Relaxed point defects in Mg3BeS4 (I-42m)

Each is one defect in a periodic cell, named by the atoms that it adds and removes. Nearby atoms may have rearranged, and its site needn't be the most stable one. Unless it was free, the lattice is the bulk crystal's, which may come from another functional.

One S vacancy (Be6Mg18S23, charge +2), relaxed in r2SCAN:
47
Lattice="2.7414 -8.2243 -5.4187 2.7414 8.2243 -5.4187 8.2243 -2.7414 5.4187" pbc="T T T"
Mg 5.477 -2.79 -8.124
S 6.722 -4.264 -6.685
S 4.273 -1.201 -6.691
S 9.638 -1.211 -6.636
S 4.297 4.16 -6.65
Be 5.478 -5.487 -5.467
Mg 8.188 -2.797 -5.404
Be 5.136 -0.34 -5.066
S 6.728 -6.701 -4.199
S 4.273 -4.196 -4.215
S 9.731 -4.246 -4.168
S 12.152 -1.296 -4.226
S 6.715 -1.23 -4.161
S 4.184 6.661 -4.229
S 4.24 1.226 -4.148
S 9.757 1.239 -4.139
S 6.725 4.263 -4.141
Mg 5.756 -8.503 -3.061
Mg 2.481 -5.203 -3.077
Mg 8.251 -5.506 -2.725
Mg 5.476 -2.742 -2.671
Mg 10.915 -2.73 -2.701
Mg 2.701 0 -2.669
Mg 8.223 0.021 -2.681
Mg 5.509 2.724 -2.685
Mg 11.014 2.741 -2.629
Mg 8.221 5.512 -2.617
S 7.071 -3.925 -1.305
S 9.457 3.959 -1.253
S 9.457 -7.004 -1.248
S 3.98 -1.495 -1.231
S 9.467 -1.48 -1.235
S 1.48 1.506 -1.236
S 7.006 1.514 -1.245
Mg 10.948 -5.454 -0.07
Be 8.206 -8.209 -0.031
Be 2.765 -2.758 -0.03
Be 8.257 -2.703 0.014
Mg 5.535 0.012 -0.033
Mg 10.938 -0.01 0.022
Be 8.228 2.738 0.019
Mg 5.886 -5.086 0.362
S 9.468 -3.999 1.255
S 6.956 -1.528 1.265
S 9.453 1.495 1.258
Mg 8.216 -0.015 2.697
Mg 8.211 -2.755 5.374

One S vacancy (Be6Mg18S23, charge -2), loosely relaxed in r2SCAN:
47
Lattice="2.7414 -8.2243 -5.4187 2.7414 8.2243 -5.4187 8.2243 -2.7414 5.4187" pbc="T T T"
Mg 5.511 0.015 -10.778
Mg 5.506 -2.704 -8.139
Mg 5.588 2.185 -7.58
S 6.728 -4.246 -6.692
S 9.687 -1.248 -6.688
S 4.073 -1.458 -6.642
S 4.344 4.261 -6.638
Be 5.187 0.112 -5.707
Mg 2.829 2.739 -5.478
Be 5.472 -5.48 -5.392
Mg 8.198 -2.719 -5.426
Be 10.943 -0.04 -5.417
S 6.76 -6.743 -4.263
S 6.639 -1.138 -4.33
S 9.718 -4.226 -4.161
S 12.235 -1.222 -4.172
S 9.74 1.242 -4.161
S 6.798 4.182 -4.238
S 4.21 -4.383 -4.065
S 4.187 1.23 -4.122
S 4.326 6.832 -4.058
Mg 5.468 -2.719 -2.816
Mg 8.19 -0.012 -2.792
Mg 5.502 2.745 -2.751
Mg 8.124 -5.474 -2.705
Mg 11.054 -2.718 -2.673
Mg 2.713 -0.012 -2.682
Mg 10.997 2.693 -2.679
Mg 5.413 -7.8 -2.387
S 9.395 -7.002 -1.278
S 7.058 -3.799 -1.303
S 4.009 -1.491 -1.262
S 9.494 -1.451 -1.28
S 1.481 1.513 -1.257
S 7.01 1.509 -1.275
S 9.497 3.995 -1.241
Mg 5.558 -5.601 -0.357
Be 8.269 -2.678 -0.019
Mg 5.514 -0.003 -0.025
Be 8.231 2.766 0.006
Mg 10.903 -5.672 0.111
Be 2.78 -2.713 0.057
S 9.505 1.509 1.21
S 9.455 -3.995 1.26
S 7.013 -1.475 1.267
Mg 5.474 -2.746 2.693
Mg 8.237 0.056 2.712

One Be vacancy (Be5Mg18S24, charge -2), relaxed in r2SCAN:
47
Lattice="2.7414 -8.2243 -5.4187 2.7414 8.2243 -5.4187 8.2243 -2.7414 5.4187" pbc="T T T"
Mg 5.466 -0.003 -10.778
Mg 5.43 -2.737 -8.122
S 4.127 -1.332 -6.784
S 6.838 1.343 -6.775
S 6.712 -4.221 -6.663
S 9.729 -1.241 -6.685
S 4.248 4.247 -6.667
Be 5.476 -5.452 -5.424
Mg 8.185 -2.708 -5.392
Be 10.951 -0.003 -5.42
Mg 2.783 2.711 -5.372
Mg 8.211 2.711 -5.444
S 6.757 -6.723 -4.224
S 9.704 -4.255 -4.222
S 4.229 -4.222 -4.19
S 12.178 -1.23 -4.158
S 9.738 1.239 -4.152
S 6.736 4.251 -4.159
S 4.253 6.712 -4.162
S 6.82 -1.337 -4.062
S 4.149 1.331 -4.052
Mg 5.486 -8.174 -2.715
Mg 2.783 -5.49 -2.7
Mg 8.219 -5.471 -2.724
Mg 5.529 -2.752 -2.719
Mg 10.943 -2.785 -2.708
Mg 8.234 -0.059 -2.716
Mg 2.75 0.042 -2.698
Mg 5.44 2.744 -2.716
Mg 10.975 2.733 -2.7
S 9.441 -6.992 -1.257
S 7.007 1.509 -1.282
S 7.01 -3.997 -1.208
S 3.986 -1.515 -1.248
S 9.49 -1.503 -1.216
S 1.456 1.497 -1.206
S 9.474 3.992 -1.246
Mg 5.507 0.002 -0.053
Mg 10.977 -5.45 -0.048
Be 2.749 -2.743 0.003
Be 8.254 -2.743 0.007
Be 8.212 2.733 -0.01
S 9.451 1.489 1.206
S 9.462 -3.984 1.279
S 6.989 -1.49 1.25
Mg 5.484 -2.735 2.709
Mg 8.236 0.018 2.712

One interstitial S atom (Be6Mg18S25, charge -2), loosely relaxed in r2SCAN:
49
Lattice="2.7414 -8.2243 -5.4187 2.7414 8.2243 -5.4187 8.2243 -2.7414 5.4187" pbc="T T T"
Mg 5.432 -2.703 -8.245
S 6.629 -4.17 -6.782
S 4.288 -1.198 -6.711
S 6.822 1.234 -6.637
S 4.235 4.229 -6.626
S 9.575 -1.409 -6.208
Be 5.238 -5.325 -5.593
Mg 2.842 -2.645 -5.358
Be 5.517 0.023 -5.428
Be 5.477 5.502 -5.388
Be 10.983 -0.003 -5.29
Mg 8.06 -2.922 -5.221
S 6.374 -6.522 -4.503
S 4.251 1.274 -4.185
S 4.273 6.779 -4.166
S 9.668 -4.442 -4.12
S 4.208 -4.153 -4.119
S 12.284 -1.267 -4.1
S 6.624 -1.25 -4.087
S 9.729 1.282 -4.055
S 6.757 4.304 -4.138
S 8.135 -8.323 -3.076
Mg 8.138 -5.892 -2.796
Mg 10.975 -2.844 -2.838
Mg 5.723 -8.222 -2.697
Mg 2.799 -5.484 -2.662
Mg 8.212 -0.039 -2.71
Mg 2.725 0.089 -2.684
Mg 5.477 2.799 -2.713
Mg 5.491 -2.786 -2.602
S 7.061 -4.185 -1.394
S 9.548 -1.584 -1.39
S 1.306 1.602 -1.435
S 3.925 -1.505 -1.268
S 6.953 1.487 -1.29
S 9.444 4.051 -1.248
S 9.57 -6.893 -0.953
Be 8.387 -2.967 -0.183
Mg 5.427 -0.024 0.01
Mg 10.91 -0.046 -0.032
Mg 0.047 0.057 -0.029
Be 8.2 2.726 -0.042
Mg 5.541 -5.447 0.053
S 7.185 -1.821 0.885
S 9.393 1.453 1.202
S 9.569 -3.992 1.283
Mg 7.854 -0.047 2.556
Mg 8.257 -5.417 2.749
Mg 5.505 -2.497 2.714

One interstitial S atom (Be6Mg18S25, charge -1, atomic moments summing to 0.7 μB), loosely relaxed in r2SCAN:
49
Lattice="2.7414 -8.2243 -5.4187 2.7414 8.2243 -5.4187 8.2243 -2.7414 5.4187" pbc="T T T"
Mg 5.484 -2.735 -8.206
Mg 5.53 2.719 -8.076
Mg 8.312 -0.03 -8.034
S 6.665 -4.243 -6.715
S 4.287 -1.222 -6.718
S 6.747 1.227 -6.551
S 4.239 4.219 -6.617
S 9.641 -1.335 -6.353
Be 5.21 -5.332 -5.555
Be 5.483 -0.002 -5.383
Be 5.499 5.479 -5.394
Mg 8.134 -2.875 -5.295
Be 10.99 -0.012 -5.312
S 4.056 -4.108 -4.208
S 4.239 1.241 -4.151
S 4.279 6.762 -4.175
S 9.675 -4.403 -4.141
S 6.666 -1.288 -4.103
S 12.259 -1.266 -4.111
S 9.774 1.275 -4.103
S 6.753 4.299 -4.127
S 6.035 -6.192 -3.911
Mg 10.974 -2.826 -2.802
Mg 8.284 -0.05 -2.775
Mg 8.16 -5.759 -2.742
Mg 5.486 -2.893 -2.717
Mg 2.754 0.029 -2.669
Mg 5.492 2.76 -2.718
Mg 10.987 2.784 -2.642
S 1.382 1.557 -1.368
S 7.072 -4.079 -1.279
S 3.984 -1.581 -1.311
S 9.528 -1.574 -1.326
S 7.033 1.472 -1.341
S 9.423 4.061 -1.268
S 9.508 -6.98 -1.081
Mg 5.842 -0.391 -0.294
Mg 10.957 -5.376 -0.067
Be 8.404 -2.934 -0.074
Mg 0.022 0.028 -0.016
Mg 10.941 -0.044 -0.004
Be 8.232 2.739 -0.045
Mg 5.53 -5.454 0.063
S 7.257 -1.795 1.14
S 9.428 1.481 1.212
S 9.565 -4.031 1.298
S 5.113 0.141 1.82
Mg 7.973 0.024 2.593
Mg 5.441 -2.463 2.688

One interstitial Mg atom (Be6Mg19S24, charge +2), loosely relaxed in r2SCAN:
49
Lattice="2.7414 -8.2243 -5.4187 2.7414 8.2243 -5.4187 8.2243 -2.7414 5.4187" pbc="T T T"
Mg 5.502 -0.019 -10.784
Mg 8.193 -0.005 -8.092
Mg 5.544 -2.721 -8.047
S 6.742 -4.294 -6.67
S 4.216 -1.235 -6.689
S 9.725 -1.228 -6.655
S 6.697 1.251 -6.667
S 4.289 4.273 -6.708
Mg 8.235 -2.771 -5.454
Be 5.488 -0.017 -5.462
Be 5.476 -5.47 -5.388
Mg 2.735 -2.706 -5.394
Mg 3.006 2.721 -5.441
S 9.728 -4.255 -4.173
S 4.238 -4.221 -4.199
S 6.7 -1.296 -4.25
S 12.207 -1.219 -4.192
S 9.743 1.295 -4.218
S 6.743 4.249 -4.174
S 6.671 -6.679 -4.098
S 4.287 1.179 -4.143
S 4.252 6.689 -4.146
Mg 8.212 -0.004 -2.981
Mg 11.027 -2.759 -2.786
Mg 5.463 2.767 -2.769
Mg 2.768 -5.476 -2.75
Mg 8.221 -5.468 -2.694
Mg 5.466 -2.735 -2.741
Mg 2.728 -0.004 -2.705
Mg 8.168 5.458 -2.647
S 6.976 -3.943 -1.272
S 3.953 -1.528 -1.274
S 9.484 -1.463 -1.29
S 6.973 1.461 -1.27
S 9.441 -6.929 -1.208
S 1.54 1.454 -1.187
S 9.481 3.985 -1.241
Be 8.223 -8.209 -0.004
Mg 5.474 -5.463 -0.046
Be 8.21 -2.856 -0.006
Be 2.747 -2.74 0.006
Mg 5.219 0.019 0.022
Mg 8.23 -0.006 0.004
Be 8.24 2.862 0.001
S 9.443 -3.95 1.256
S 6.957 -1.452 1.287
S 9.505 1.452 1.275
Mg 8.229 -5.481 2.704
Mg 8.237 0.004 2.978

One interstitial Mg atom (Be6Mg19S24, charge +1, atomic moments summing to 0.3 μB), loosely relaxed in r2SCAN:
49
Lattice="2.7414 -8.2243 -5.4187 2.7414 8.2243 -5.4187 8.2243 -2.7414 5.4187" pbc="T T T"
Mg 5.47 -0.041 -10.76
Mg 5.466 2.748 -8.129
Mg 5.539 -2.691 -8.039
S 6.722 -4.305 -6.686
S 4.214 -1.218 -6.669
S 9.72 -1.223 -6.667
S 6.722 1.241 -6.693
S 4.198 4.186 -6.613
Mg 8.217 -2.765 -5.478
Be 5.538 -0.027 -5.461
Mg 2.734 -2.731 -5.403
Be 5.451 5.471 -5.441
Be 5.479 -5.473 -5.343
Mg 2.91 2.624 -5.205
S 4.226 -4.224 -4.157
S 9.685 -4.21 -4.191
S 6.714 -1.318 -4.25
S 12.194 -1.223 -4.185
S 9.754 1.29 -4.237
S 6.732 4.254 -4.193
S 6.728 -6.683 -4.115
S 4.425 1.136 -4.104
S 4.258 6.689 -4.142
Mg 8.241 -0.032 -2.973
Mg 11.003 -2.756 -2.782
Mg 2.623 0.147 -2.803
Mg 5.48 -8.216 -2.713
Mg 8.258 -5.483 -2.683
Mg 5.441 -2.711 -2.719
Mg 10.976 2.715 -2.688
Mg 5.523 2.758 -2.729
Mg 8.164 5.5 -2.698
S 9.514 -7 -1.266
S 6.969 -3.958 -1.285
S 3.852 -1.495 -1.337
S 9.457 -1.492 -1.35
S 7.021 1.429 -1.256
S 9.463 4.025 -1.291
S 1.529 1.437 -1.062
Be 8.244 -8.211 -0.03
Mg 5.476 -5.464 -0.047
Be 8.208 -2.842 -0.014
Mg 5.231 -0.01 -0.044
Be 8.241 2.935 0.009
Mg 8.349 -0.012 0.087
S 9.421 -3.994 1.235
S 6.898 -1.453 1.225
S 9.441 1.702 1.276
Mg 8.396 -0.056 2.877

One interstitial Be atom (Be7Mg18S24, charge +1, atomic moments summing to 0.3 μB), relaxed in r2SCAN:
49
Lattice="2.7414 -8.2243 -5.4187 2.7414 8.2243 -5.4187 8.2243 -2.7414 5.4187" pbc="T T T"
Mg 5.48 -0.026 -10.8
Mg 8.179 -0.018 -8.113
Mg 5.477 -2.699 -8.014
S 4.076 -1.116 -6.802
S 9.747 -1.211 -6.702
S 6.692 1.26 -6.687
S 4.288 4.252 -6.691
S 6.779 -4.244 -6.647
Be 5.395 0.021 -5.502
Be 5.49 -5.439 -5.403
Be 5.48 5.467 -5.393
Mg 8.312 -2.681 -5.296
Mg 2.987 2.763 -5.339
S 9.734 -4.421 -4.258
S 6.562 -1.258 -4.299
S 4.229 -4.193 -4.21
S 12.228 -1.209 -4.221
S 9.733 1.279 -4.215
S 6.763 4.237 -4.156
S 6.666 -6.692 -4.127
S 4.308 1.22 -4.09
S 4.209 6.665 -4.146
Mg 8.394 -0.339 -3.036
Mg 10.733 -2.621 -2.943
Mg 2.76 -5.479 -2.766
Mg 8.21 -5.471 -2.705
Mg 5.459 -2.712 -2.731
Mg 2.742 0.004 -2.685
Mg 5.558 2.731 -2.667
Mg 10.96 2.703 -2.709
Mg 8.208 5.495 -2.683
S 7.004 -3.909 -1.256
S 7.136 1.246 -1.268
S 9.471 3.967 -1.27
S 9.446 -6.911 -1.212
S 3.959 -1.518 -1.224
S 1.527 1.48 -1.198
S 9.47 -1.375 -0.99
Be 8.252 2.726 -0.065
Be 8.221 -8.205 -0.006
Mg 5.49 -5.478 -0.043
Mg 10.961 -5.395 -0.008
Mg 5.313 0.044 0.005
Be 8.279 -0.026 0.037
Be 8.235 -2.796 0.06
S 7.033 -1.339 1.228
S 9.433 1.378 1.206
S 9.441 -3.962 1.303
Mg 8.229 0.031 2.934

S in place of one Mg atom (Be6Mg17S25, charge +2), loosely relaxed in r2SCAN:
48
Lattice="2.7414 -8.2243 -5.4187 2.7414 8.2243 -5.4187 8.2243 -2.7414 5.4187" pbc="T T T"
Mg 5.47 -2.787 -8.096
Mg 8.25 -0.009 -8.021
S 4.345 3.935 -7.093
S 4.248 -1.238 -6.673
S 6.672 -4.244 -6.574
S 9.779 -1.291 -6.62
S 6.778 1.133 -6.491
Be 5.488 -5.578 -5.438
Mg 8.229 -2.755 -5.363
Mg 8.204 2.753 -5.392
Be 5.465 -0.054 -5.344
S 12.208 -1.158 -4.254
S 4.053 -4.204 -4.176
S 9.8 -4.247 -4.188
S 9.684 1.21 -4.194
S 6.664 -6.716 -4.124
S 6.648 -1.335 -4.12
S 4.252 1.239 -4.14
S 6.741 4.263 -4.096
S 4.273 6.701 -4.106
S 2.656 -5.508 -2.942
Mg 8.212 -5.43 -2.754
Mg 10.957 -2.762 -2.679
Mg 2.724 0.032 -2.703
Mg 8.151 -0.013 -2.729
Mg 5.44 2.763 -2.651
Mg 5.442 -2.753 -2.588
S 9.45 -6.955 -1.317
S 9.419 -1.527 -1.309
S 1.476 1.525 -1.253
S 6.997 1.536 -1.257
S 6.963 -4.006 -1.229
S 3.974 -1.435 -1.195
S 9.572 3.937 -1.243
Be 8.154 -8.099 -0.102
Mg 10.83 -5.362 -0.104
Be 8.18 -2.714 -0.017
Mg 10.94 -0.161 -0.029
Mg 0.114 -0.062 -0.044
Mg 5.51 0.084 0.032
Be 8.279 2.719 -0.02
Be 3.074 -2.446 0.329
S 9.442 -3.917 1.244
S 6.972 -1.476 1.233
S 9.56 1.469 1.173
Mg 8.186 -5.474 2.553
Mg 8.239 0.03 2.648
Mg 5.577 -2.749 2.753

S in place of one Mg atom (Be6Mg17S25, charge +4), loosely relaxed in r2SCAN:
48
Lattice="2.7414 -8.2243 -5.4187 2.7414 8.2243 -5.4187 8.2243 -2.7414 5.4187" pbc="T T T"
Mg 5.478 -2.841 -8.081
S 5.457 2.715 -8.149
S 4.328 3.93 -6.985
S 6.586 1.535 -6.918
S 9.673 -1.219 -6.664
S 6.712 -4.257 -6.564
S 4.204 -1.384 -6.574
Be 5.721 -5.776 -5.621
Mg 8.243 -2.753 -5.356
Be 5.133 -0.307 -5.106
S 9.558 1.28 -4.302
S 6.784 -6.737 -4.176
S 9.877 -4.169 -4.207
S 6.653 -1.279 -4.158
S 4.235 1.231 -4.119
S 6.734 4.283 -4.077
S 4.254 6.655 -4.112
S 3.948 -4.384 -3.927
S 12.507 -1.176 -3.929
Mg 5.525 -8.232 -2.808
Mg 8.31 -5.404 -2.824
Mg 2.7 -0.013 -2.691
Mg 8.155 0.022 -2.721
Mg 10.967 -2.816 -2.553
Mg 5.497 -2.695 -2.56
Mg 5.488 2.75 -2.637
S 9.427 -7.001 -1.339
S 7.047 -3.98 -1.313
S 9.42 -1.504 -1.316
S 1.498 1.526 -1.264
S 3.982 -1.444 -1.192
S 7.034 1.551 -1.242
S 9.577 3.97 -1.235
Be 7.884 -7.882 -0.349
Mg 0.19 -0.102 -0.07
Mg 10.745 -5.486 -0.025
Mg 5.491 -5.239 -0.012
Be 8.211 -2.716 -0.03
Mg 10.876 -0.176 0.03
Mg 5.597 0.029 0
Be 8.308 2.744 -0.018
Be 3.082 -2.444 0.332
S 9.438 -3.948 1.242
S 6.997 -1.525 1.233
S 9.548 1.482 1.191
Mg 8.11 -5.455 2.519
Mg 8.243 0.002 2.621
Mg 5.567 -2.714 2.777

S in place of one Mg atom (Be6Mg17S25, charge -2), relaxed in r2SCAN:
48
Lattice="2.7414 -8.2243 -5.4187 2.7414 8.2243 -5.4187 8.2243 -2.7414 5.4187" pbc="T T T"
S 4.929 0.52 -9.645
Mg 5.515 -2.722 -8.205
Mg 5.525 2.528 -8.224
S 9.706 -1.179 -6.811
S 6.807 -4.188 -6.692
S 4.328 4.14 -6.708
S 4.283 -1.34 -6.576
S 6.782 1.2 -6.615
Be 5.527 -5.475 -5.528
Mg 8.318 -2.697 -5.474
Mg 2.739 -2.809 -5.385
Be 5.536 -0.041 -5.395
Mg 2.793 2.705 -5.421
Be 5.483 5.42 -5.424
S 6.743 -6.72 -4.217
S 4.262 -4.302 -4.178
S 9.777 -4.232 -4.225
S 6.801 -1.274 -4.158
S 4.29 1.189 -4.163
S 9.636 1.357 -4.219
S 6.747 4.235 -4.163
S 4.294 6.608 -4.234
S 11.65 -0.719 -3.988
Mg 5.365 -8.234 -2.869
Mg 8.245 -5.448 -2.803
Mg 5.495 -2.767 -2.758
Mg 11.175 -2.825 -2.781
Mg 2.73 -0.007 -2.683
Mg 8.306 -0.029 -2.698
Mg 5.519 2.718 -2.708
Mg 10.991 2.713 -2.655
Mg 8.291 5.428 -2.679
S 9.466 -6.947 -1.342
S 7.009 -3.985 -1.295
S 4.003 -1.56 -1.288
S 9.543 -1.586 -1.256
S 6.952 1.393 -1.253
S 1.631 1.588 -1.345
S 9.398 3.84 -1.336
Be 8.041 -8.04 -0.196
Be 8.249 2.699 -0.091
Mg 5.446 -5.412 -0.04
Be 8.266 -2.765 -0.012
Mg 5.459 -0.075 0.002
S 7.009 -1.542 1.231
S 9.471 1.464 1.208
S 9.477 -4.026 1.251
Mg 8.283 -0.052 2.705

S in place of one Mg atom (Be6Mg17S25, charge +3, atomic moments summing to 0.7 μB), loosely relaxed in r2SCAN:
48
Lattice="2.7414 -8.2243 -5.4187 2.7414 8.2243 -5.4187 8.2243 -2.7414 5.4187" pbc="T T T"
Mg 5.467 -2.805 -8.087
Mg 8.325 -0.063 -8.082
S 4.287 3.947 -7.13
S 4.245 -1.246 -6.663
S 9.791 -1.288 -6.592
S 6.655 -4.253 -6.55
S 6.899 1.016 -6.377
Be 5.557 -5.686 -5.51
Mg 8.231 -2.769 -5.349
Be 5.391 -0.093 -5.299
S 9.821 -4.231 -4.185
S 12.295 -1.082 -4.214
S 9.653 1.238 -4.233
S 6.693 -6.732 -4.139
S 3.907 -4.303 -4.112
S 6.642 -1.326 -4.121
S 4.245 1.253 -4.145
S 6.733 4.286 -4.082
S 4.279 6.683 -4.09
S 2.619 -5.495 -2.93
Mg 8.226 -5.421 -2.776
Mg 10.956 -2.759 -2.661
Mg 2.719 0.016 -2.724
Mg 8.151 0.007 -2.726
Mg 5.418 -2.735 -2.587
Mg 5.439 2.77 -2.64
S 9.442 -6.955 -1.333
S 6.973 -3.974 -1.278
S 9.416 -1.511 -1.324
S 1.478 1.507 -1.273
S 7.003 1.548 -1.257
S 3.956 -1.439 -1.193
S 9.576 3.944 -1.224
Be 8.118 -8.036 -0.15
Mg 10.795 -5.356 -0.121
Mg 0.161 -0.093 -0.052
Mg 5.499 -5.352 0.042
Be 8.181 -2.695 -0.034
Mg 10.907 -0.157 -0.015
Mg 5.537 0.066 0.01
Be 8.281 2.719 -0.013
Be 3.094 -2.419 0.356
S 9.431 -3.913 1.222
S 6.977 -1.486 1.232
S 9.553 1.474 1.185
Mg 8.15 -5.44 2.532
Mg 8.237 0.022 2.639
Mg 5.592 -2.744 2.77

S in place of one Mg atom (Be6Mg17S25, charge +1, atomic moments summing to 0.6 μB), loosely relaxed in r2SCAN:
48
Lattice="2.7414 -8.2243 -5.4187 2.7414 8.2243 -5.4187 8.2243 -2.7414 5.4187" pbc="T T T"
S 5.096 2.959 -8.281
Mg 5.501 -2.785 -8.112
S 6.777 -4.258 -6.68
S 4.272 -1.257 -6.678
S 4.082 4.127 -6.74
S 9.755 -1.237 -6.639
S 6.76 1.148 -6.628
Be 5.555 -5.516 -5.452
Mg 2.826 -8.203 -5.389
Mg 2.762 -2.741 -5.427
Mg 8.236 -2.745 -5.405
Be 5.496 -0.034 -5.411
S 4.373 -4.19 -4.287
S 6.753 -6.757 -4.188
S 9.759 -4.232 -4.163
S 6.734 -1.256 -4.163
S 4.257 1.207 -4.159
S 9.677 1.278 -4.182
S 6.743 4.233 -4.169
S 4.266 6.671 -4.186
S 12.121 -1.125 -4.08
Mg 5.507 -8.237 -2.717
Mg 8.233 -5.488 -2.733
Mg 5.525 -2.763 -2.704
Mg 2.745 -0.017 -2.702
Mg 8.21 0.004 -2.717
Mg 5.504 2.716 -2.717
Mg 10.927 -2.802 -2.609
S 6.999 -4.009 -1.253
S 3.998 -1.529 -1.262
S 9.417 -1.526 -1.254
S 1.518 1.501 -1.25
S 9.472 -6.974 -1.249
S 7.018 1.518 -1.246
S 9.494 4.04 -1.184
Be 8.143 -8.09 -0.053
Mg 5.451 -5.48 -0.063
Be 8.207 -2.768 0.005
Mg 5.526 -0.008 -0.014
Be 8.244 2.746 0.016
Be 2.899 -2.664 0.089
Mg 10.877 -0.136 0.082
S 9.481 -3.988 1.243
S 6.992 -1.52 1.253
S 9.477 1.489 1.253
Mg 8.133 -5.403 2.649
Mg 5.5 -2.734 2.725
Mg 8.222 -0.008 2.712

S in place of one Mg atom (Be6Mg17S25, charge -1, atomic moments summing to 0.6 μB), loosely relaxed in r2SCAN:
48
Lattice="2.7414 -8.2243 -5.4187 2.7414 8.2243 -5.4187 8.2243 -2.7414 5.4187" pbc="T T T"
Mg 5.5 -2.719 -8.193
S 6.79 -4.185 -6.696
S 9.722 -1.169 -6.742
S 6.736 1.192 -6.72
S 4.277 4.184 -6.691
S 4.268 -1.311 -6.594
Be 5.527 -5.482 -5.538
Mg 8.274 -2.697 -5.464
Mg 2.735 -2.777 -5.378
Be 5.509 -0.02 -5.416
Mg 2.758 2.712 -5.408
S 13.096 -2.618 -4.52
S 6.748 -6.727 -4.23
S 4.268 -4.283 -4.194
S 9.717 -4.245 -4.207
S 6.78 -1.236 -4.172
S 4.289 1.219 -4.181
S 9.716 1.325 -4.161
S 6.798 4.202 -4.18
S 4.346 6.559 -4.209
S 11.844 -0.964 -4.037
Mg 5.436 -8.257 -2.87
Mg 2.778 -5.518 -2.752
Mg 8.22 -5.483 -2.771
Mg 5.513 -2.761 -2.758
Mg 11.053 -2.87 -2.722
Mg 2.747 0.019 -2.685
Mg 8.286 -0.023 -2.699
Mg 5.505 2.748 -2.722
S 9.476 -6.956 -1.302
S 7.004 -3.997 -1.283
S 9.509 -1.564 -1.253
S 4.017 -1.546 -1.298
S 6.985 1.457 -1.276
S 1.615 1.58 -1.333
S 9.392 3.956 -1.237
Be 8.111 -8.06 -0.137
Mg 5.48 -5.489 -0.058
Be 2.801 -2.805 -0.021
Be 8.243 -2.757 -0.005
Mg 5.485 -0.038 -0.03
Be 8.209 2.715 -0.025
S 7.005 -1.508 1.227
S 9.453 1.491 1.217
S 9.474 -3.99 1.261
Mg 5.518 -2.729 2.711
Mg 8.283 -0.04 2.716
Mg 8.255 -5.424 2.795

S in place of one Be atom (Be5Mg18S25, charge +4), loosely relaxed in r2SCAN:
48
Lattice="2.7414 -8.2243 -5.4187 2.7414 8.2243 -5.4187 8.2243 -2.7414 5.4187" pbc="T T T"
Mg 5.638 -2.856 -8.232
S 4.313 -1.165 -6.656
S 4.265 4.235 -6.684
S 6.733 -4.271 -6.646
S 9.711 -1.273 -6.645
S 6.683 1.159 -6.62
Mg 8.381 -2.91 -5.508
Be 5.476 -5.532 -5.421
S 5.478 0.004 -5.429
S 4.244 -4.25 -4.196
S 6.638 -1.155 -4.208
S 12.228 -1.25 -4.243
S 4.305 1.165 -4.212
S 9.741 1.231 -4.188
S 6.712 4.238 -4.179
S 4.225 6.717 -4.231
S 6.669 -6.699 -4.118
S 9.777 -4.271 -4.083
Mg 5.6 -8.401 -2.832
Mg 2.627 -5.408 -2.833
Mg 10.867 -2.567 -2.824
Mg 8.22 -5.506 -2.693
Mg 5.319 -2.841 -2.596
Mg 2.609 -0.164 -2.601
Mg 8.298 0.188 -2.594
Mg 5.63 2.826 -2.591
S 9.433 -7.029 -1.279
S 7.017 -3.915 -1.315
S 9.437 -1.464 -1.263
S 1.538 1.511 -1.293
S 9.453 3.945 -1.261
S 3.988 -1.484 -1.192
S 6.965 1.51 -1.147
Mg 10.83 0.163 -0.127
Be 8.224 -8.235 -0.033
Be 2.743 -2.747 -0.005
Be 8.187 -2.696 0.003
Be 8.264 2.769 0.041
Mg 10.81 -5.625 0.085
Mg 5.672 -5.304 0.147
Mg 5.474 0.005 0.083
S 9.453 -3.973 1.194
S 6.979 -1.519 1.253
S 9.453 1.525 1.313
Mg 8.229 -5.462 2.701
Mg 5.511 -2.749 2.719
Mg 8.208 -0.032 2.703
Mg 8.219 -2.754 5.342

S in place of one Be atom (Be5Mg18S25, charge -2), loosely relaxed in r2SCAN:
48
Lattice="2.7414 -8.2243 -5.4187 2.7414 8.2243 -5.4187 8.2243 -2.7414 5.4187" pbc="T T T"
Mg 5.38 -2.674 -8.141
S 4.052 -1.259 -6.852
S 6.806 1.376 -6.852
S 6.661 -4.252 -6.797
S 9.787 -1.195 -6.844
S 4.223 4.257 -6.692
Mg 8.481 -2.985 -5.853
Be 5.448 -5.399 -5.45
Mg 13.636 -2.719 -5.377
Mg 2.756 2.741 -5.408
Mg 8.146 2.708 -5.45
Be 5.426 5.495 -5.395
S 6.734 -6.629 -4.255
S 9.797 -4.311 -4.265
S 4.227 -4.128 -4.227
S 12.138 -1.169 -4.21
S 9.657 1.211 -4.187
S 4.201 6.747 -4.172
S 6.672 4.241 -4.142
S 6.035 -0.6 -3.989
S 4.029 1.317 -4.032
S 7.572 -2.126 -3.917
Mg 5.476 -8.121 -2.792
Mg 2.77 -5.43 -2.773
Mg 8.149 -5.309 -2.754
Mg 10.85 -2.691 -2.763
Mg 5.427 2.662 -2.758
Mg 5.474 -2.641 -2.709
Mg 8.125 -0.06 -2.743
Mg 10.931 2.701 -2.748
Mg 2.654 0.026 -2.634
S 9.381 -6.885 -1.289
S 7.011 1.548 -1.265
S 9.47 4.004 -1.298
S 3.911 -1.493 -1.17
S 9.453 -1.447 -1.186
S 1.391 1.548 -1.195
S 6.914 -3.951 -1.132
Be 8.185 -8.176 -0.061
Mg 10.942 -5.375 -0.073
Mg 5.475 0.057 -0.058
Be 8.224 -2.7 0.014
Be 8.271 2.706 -0.032
S 6.992 -1.413 1.222
S 9.474 1.494 1.202
S 9.413 -3.97 1.285
Mg 5.537 -2.732 2.594
Mg 8.191 0.097 2.718
